Relaxed structures: Fm-3m TiN(100) on C2/c Li3TaO4(001)

4 cells of TiN(100) on 1 of Li3TaO4(001), with [01-1] along [1-10]; the film is strained by −0.1% and −0.4% in the plane and +0.3% along its normal. The learned potential PET-MAD placed the film on the substrate, for up to three pairs of terminations. DFT then relaxed up to 6 Å on each side of the interface, with the rest of the substrate held and the rest of the film rigid, and the same atoms of each slab alone.

The interface (30 Li, 24 N, 40 O, 10 Ta and 24 Ti atoms), relaxed in r2SCAN+rVV10:
128
Lattice="5.9714 0 0 -0.0198 5.9714 0 0 0 44.8" pbc="T T F"
O 2.512 0.967 6.648
O 5.022 3.635 6.604
Li 0.892 2.075 6.809
Li 0.328 5.115 6.885
Li 3.65 5.215 6.856
O 5.27 0.812 7.013
Ta 3.943 2.138 7.078
O 2.321 3.66 7.091
Li 2.145 0.743 8.93
O 0.756 5.145 8.947
Li 5.519 0.715 9.029
O 3.717 2.321 8.96
Ta 2.016 3.764 8.988
O 0.841 2.291 9.083
O 3.627 5.139 9.12
Li 5.196 3.753 9.174
O 5.167 0.674 11.026
Li 3.7 2.259 11.025
O 2.339 3.819 10.986
O 2.316 0.697 11.141
Li 0.757 1.998 11.072
Ta 3.711 5.429 11.082
O 5.144 3.833 11.181
Li 0.726 5.319 11.191
O 3.798 5.127 13.046
Li 2.231 1.005 13.143
O 0.669 2.297 13.088
Ta 5.217 3.532 13.136
Li 2.236 3.648 13.055
Li 5.233 0.734 13.239
O 3.792 2.3 13.192
O 0.639 5.145 13.234
O 2.183 0.684 15.144
O 5.298 3.829 15.101
Li 3.733 5.22 15.097
Li 3.472 2.25 15.192
O 2.175 3.807 15.247
Ta 0.935 5.227 15.2
O 5.327 0.669 15.29
Li 0.829 2.236 15.28
O 3.781 2.169 17.204
Li 5.127 3.74 17.171
O 0.63 5.307 17.161
Ta 5.021 0.749 17.251
O 0.658 2.147 17.35
Li 2.484 3.726 17.259
O 3.774 5.292 17.307
Li 2.223 0.756 17.354
O 5.318 0.831 19.217
Li 0.723 5.242 19.212
Ta 0.74 2.444 19.316
O 2.164 3.676 19.259
Li 3.725 4.971 19.308
O 2.158 0.849 19.406
Li 3.72 2.328 19.396
O 5.287 3.679 19.363
Li 5.223 0.67 21.29
O 0.822 2.141 21.273
O 3.634 5.286 21.315
Ta 2.227 0.542 21.367
Li 5.203 3.993 21.368
O 0.79 5.285 21.425
O 3.643 2.16 21.462
Li 2.22 3.716 21.465
O 2.321 0.84 23.328
Li 0.769 2.245 23.413
Ta 3.919 2.253 23.409
O 5.152 3.674 23.378
Li 0.481 5.242 23.432
O 5.155 0.829 23.469
O 2.331 3.634 23.517
Li 3.786 5.233 23.495
Li 2.189 0.749 25.416
Li 5.354 0.681 25.447
O 3.664 2.297 25.424
O 0.825 2.325 25.533
Ta 2.145 3.809 25.523
Li 5.218 3.805 25.486
O 3.627 5.139 25.534
O 0.773 5.18 25.474
N 2.236 0.755 27.6
N 5.22 0.753 27.551
Ti 0.693 2.202 27.633
Ti 3.764 2.199 27.644
N 2.223 3.739 27.556
N 5.207 3.737 27.603
Ti 3.754 5.28 27.629
Ti 0.69 5.27 27.665
Ti 2.237 0.754 29.726
Ti 5.223 0.751 29.705
N 0.736 2.242 29.692
N 3.727 2.242 29.692
Ti 2.226 3.737 29.668
Ti 5.209 3.736 29.724
N 0.724 5.235 29.709
N 3.716 5.233 29.69
N 2.236 0.752 31.832
N 5.222 0.752 31.833
Ti 0.741 2.248 31.779
Ti 3.721 2.247 31.781
N 2.225 3.739 31.819
N 5.212 3.737 31.832
Ti 0.731 5.228 31.781
Ti 3.711 5.227 31.779
Ti 2.235 0.753 33.938
Ti 5.221 0.753 33.938
N 0.739 2.244 33.908
N 3.725 2.244 33.908
Ti 2.225 3.738 33.938
Ti 5.211 3.738 33.938
N 0.729 5.23 33.908
N 3.715 5.23 33.908
N 2.237 0.751 36.04
N 5.223 0.751 36.04
Ti 0.738 2.244 36.02
Ti 3.723 2.244 36.02
N 2.227 3.737 36.04
N 5.213 3.737 36.04
Ti 0.728 5.229 36.02
Ti 3.713 5.229 36.02
Ti 2.237 0.75 38.024
Ti 5.223 0.75 38.024
Ti 2.228 3.736 38.024
Ti 5.213 3.736 38.024
N 0.741 2.245 38.209
N 3.727 2.245 38.209
N 0.731 5.231 38.209
N 3.717 5.231 38.209

The strained slab of Fm-3m TiN(100) alone (24 N and 24 Ti atoms), relaxed in r2SCAN+rVV10:
48
Lattice="5.9714 0 0 -0.0198 5.9714 0 0 0 24" pbc="T T F"
N 2.236 0.76 6.674
N 5.222 0.76 6.674
N 2.226 3.745 6.674
N 5.212 3.745 6.674
Ti 0.738 2.253 6.846
Ti 3.724 2.252 6.846
Ti 0.728 5.238 6.846
Ti 3.714 5.238 6.846
N 0.738 2.253 8.821
N 3.724 2.253 8.821
N 0.728 5.238 8.821
N 3.714 5.238 8.821
Ti 2.236 0.76 8.858
Ti 5.222 0.76 8.858
Ti 2.226 3.746 8.858
Ti 5.212 3.745 8.858
Ti 0.738 2.253 10.914
Ti 3.724 2.253 10.914
Ti 0.728 5.239 10.914
Ti 3.714 5.239 10.914
N 2.236 0.76 10.971
N 5.222 0.76 10.971
N 2.226 3.746 10.971
N 5.212 3.746 10.971
N 0.74 2.252 13.046
N 3.725 2.252 13.046
N 0.73 5.238 13.046
N 3.715 5.238 13.046
Ti 2.235 0.761 13.076
Ti 5.221 0.761 13.076
Ti 2.225 3.746 13.076
Ti 5.211 3.746 13.076
N 2.237 0.759 15.177
N 5.223 0.759 15.177
Ti 0.738 2.252 15.157
Ti 3.724 2.252 15.157
N 2.228 3.745 15.177
N 5.213 3.745 15.177
Ti 0.728 5.237 15.157
Ti 3.714 5.237 15.157
Ti 2.238 0.758 17.161
Ti 5.223 0.758 17.161
Ti 2.228 3.744 17.161
Ti 5.214 3.744 17.161
N 0.741 2.253 17.346
N 3.727 2.253 17.346
N 0.731 5.239 17.346
N 3.717 5.239 17.346

The interface (30 Li, 24 N, 40 O, 10 Ta and 24 Ti atoms), relaxed in r2SCAN+rVV10:
128
Lattice="5.9714 0 0 -0.0198 5.9714 0 0 0 44.8" pbc="T T F"
O 3.631 5.465 6.588
O 0.967 1.978 6.663
Li 5.227 0.831 6.794
Li 2.076 3.593 6.883
Li 5.08 4.143 6.894
O 0.797 5.197 7.027
Ta 2.146 0.547 7.083
O 3.642 2.212 7.103
Li 0.748 2.277 8.915
O 2.333 0.769 8.967
Ta 3.948 2.307 9
O 5.16 3.726 8.962
Li 0.451 5.229 9.037
O 5.179 0.869 9.084
O 2.318 3.642 9.132
Li 3.829 5.284 9.21
Li 2.15 0.758 11.036
O 3.622 2.334 10.996
O 0.794 5.15 11.04
Li 5.468 0.767 11.088
Ta 2.029 3.725 11.092
O 0.797 2.309 11.157
Li 5.204 3.742 11.206
O 3.643 5.137 11.196
O 5.162 0.693 13.1
Li 0.752 1.988 13.149
Li 3.721 2.259 13.053
O 2.324 3.819 13.058
O 2.313 0.696 13.203
O 5.136 3.837 13.246
Li 0.727 5.316 13.237
Ta 3.718 5.433 13.156
Li 2.236 3.648 15.127
O 3.798 5.127 15.117
Li 2.231 1.005 15.215
O 0.669 2.297 15.16
Ta 5.217 3.532 15.207
Li 5.233 0.734 15.31
O 3.792 2.3 15.263
O 0.639 5.145 15.306
O 2.183 0.684 17.216
O 5.298 3.829 17.173
Li 3.733 5.22 17.169
Li 3.472 2.25 17.264
O 2.175 3.807 17.319
Ta 0.935 5.227 17.272
O 5.327 0.669 17.362
Li 0.829 2.236 17.352
Li 5.127 3.74 19.242
O 0.63 5.307 19.233
Ta 5.021 0.749 19.322
O 3.781 2.169 19.275
Li 2.484 3.726 19.33
Li 2.223 0.756 19.426
O 0.658 2.147 19.421
O 3.774 5.292 19.379
O 5.318 0.834 21.286
O 2.163 3.668 21.33
Li 0.717 5.248 21.308
Ta 0.732 2.449 21.386
O 5.288 3.683 21.439
Li 3.73 4.975 21.383
O 2.157 0.839 21.478
Li 3.727 2.324 21.472
O 0.822 2.146 23.345
Ta 2.25 0.561 23.422
Li 5.231 0.7 23.428
Li 5.215 4 23.447
O 3.642 5.286 23.393
O 3.632 2.144 23.533
Li 2.239 3.721 23.515
O 0.807 5.297 23.485
O 2.295 0.808 25.44
Li 0.746 2.297 25.432
O 5.142 0.833 25.548
Ta 3.817 2.312 25.542
O 5.174 3.695 25.491
Li 0.614 5.16 25.462
Li 3.779 5.216 25.5
O 2.329 3.638 25.552
N 0.752 2.244 27.616
N 3.738 2.245 27.574
Ti 2.192 3.783 27.642
N 0.741 5.231 27.567
N 3.724 5.233 27.62
Ti 2.202 0.711 27.661
Ti 5.282 0.71 27.651
Ti 5.263 3.774 27.681
N 2.244 0.749 29.71
N 5.235 0.749 29.708
Ti 0.752 2.243 29.742
Ti 3.734 2.243 29.685
N 2.234 3.74 29.706
N 5.227 3.741 29.726
Ti 0.738 5.229 29.721
Ti 3.722 5.232 29.741
Ti 2.249 0.754 31.798
Ti 5.229 0.755 31.795
N 0.749 2.244 31.849
N 3.736 2.245 31.835
Ti 2.241 3.733 31.795
Ti 5.22 3.735 31.799
N 0.739 5.23 31.849
N 3.725 5.23 31.848
N 2.249 0.751 33.925
N 5.234 0.751 33.925
N 2.239 3.737 33.925
N 5.224 3.737 33.925
Ti 0.749 2.245 33.955
Ti 3.735 2.245 33.955
Ti 0.739 5.231 33.955
Ti 3.725 5.231 33.955
Ti 2.247 0.751 36.036
Ti 5.233 0.751 36.036
Ti 2.237 3.736 36.036
Ti 5.223 3.736 36.036
N 0.751 2.244 36.057
N 3.737 2.244 36.057
N 0.741 5.229 36.057
N 3.727 5.229 36.057
Ti 0.751 2.243 38.04
Ti 3.737 2.243 38.04
Ti 0.741 5.229 38.04
Ti 3.727 5.229 38.04
N 2.25 0.752 38.225
N 5.236 0.752 38.225
N 2.24 3.738 38.225
N 5.226 3.738 38.225
